Relaxed structures: P63mc MgTe(10-10) on Pmn21 Te2SO7(110)

3 cells of MgTe(10-10) on 2 of Te2SO7(110), with [1-210] along [001]; the film is strained by +1.0% and +0.6% in the plane and −0.8% along its normal. The learned potential PET-MAD placed the film on the substrate, for up to three pairs of terminations. DFT then relaxed up to 6 Å on each side of the interface, with the rest of the substrate held and the rest of the film rigid, and the same atoms of each slab alone.

The strained slab of P63mc MgTe(10-10) alone (30 Mg and 30 Te atoms), relaxed in r2SCAN+rVV10:
60
Lattice="4.5979 0 0 0 22.4411 0 0 0 30.72" pbc="T T F"
Te 0.88 0.993 6.681
Te 0.882 8.471 6.68
Te 0.881 15.952 6.681
Mg 0.88 5.955 7.545
Mg 0.881 13.435 7.544
Mg 0.879 20.917 7.546
Mg 3.179 1.686 8.07
Mg 3.181 9.166 8.069
Mg 3.18 16.646 8.07
Te 3.18 4.564 8.197
Te 3.181 12.045 8.197
Te 3.18 19.525 8.197
Te 3.18 0.79 10.778
Te 3.18 8.27 10.778
Te 3.18 15.75 10.778
Mg 3.178 5.476 10.857
Mg 3.178 12.956 10.856
Mg 3.177 20.437 10.857
Mg 0.88 1.696 12.091
Te 0.879 4.494 12.089
Mg 0.88 9.176 12.091
Te 0.879 11.974 12.089
Mg 0.88 16.657 12.091
Te 0.879 19.454 12.089
Te 0.88 0.753 14.72
Mg 0.879 5.435 14.717
Te 0.88 8.233 14.72
Mg 0.879 12.915 14.717
Te 0.88 15.714 14.72
Mg 0.879 20.396 14.717
Mg 3.179 1.696 16.004
Te 3.178 4.494 16.003
Mg 3.179 9.176 16.004
Te 3.178 11.974 16.003
Mg 3.179 16.657 16.004
Te 3.178 19.454 16.003
Te 3.179 0.753 18.633
Mg 3.177 5.435 18.63
Te 3.179 8.233 18.633
Mg 3.177 12.915 18.63
Te 3.179 15.714 18.633
Mg 3.177 20.396 18.63
Mg 0.879 1.732 19.864
Te 0.88 4.528 19.945
Mg 0.879 9.213 19.864
Te 0.88 12.008 19.945
Mg 0.879 16.693 19.864
Te 0.88 19.488 19.945
Te 0.881 0.823 22.524
Te 0.881 8.304 22.524
Te 0.881 15.784 22.524
Mg 0.881 5.424 22.65
Mg 0.881 12.904 22.65
Mg 0.881 20.385 22.65
Mg 3.179 2.215 23.175
Mg 3.179 9.696 23.175
Mg 3.179 17.176 23.175
Te 3.18 4.732 24.04
Te 3.18 12.212 24.04
Te 3.18 19.693 24.04
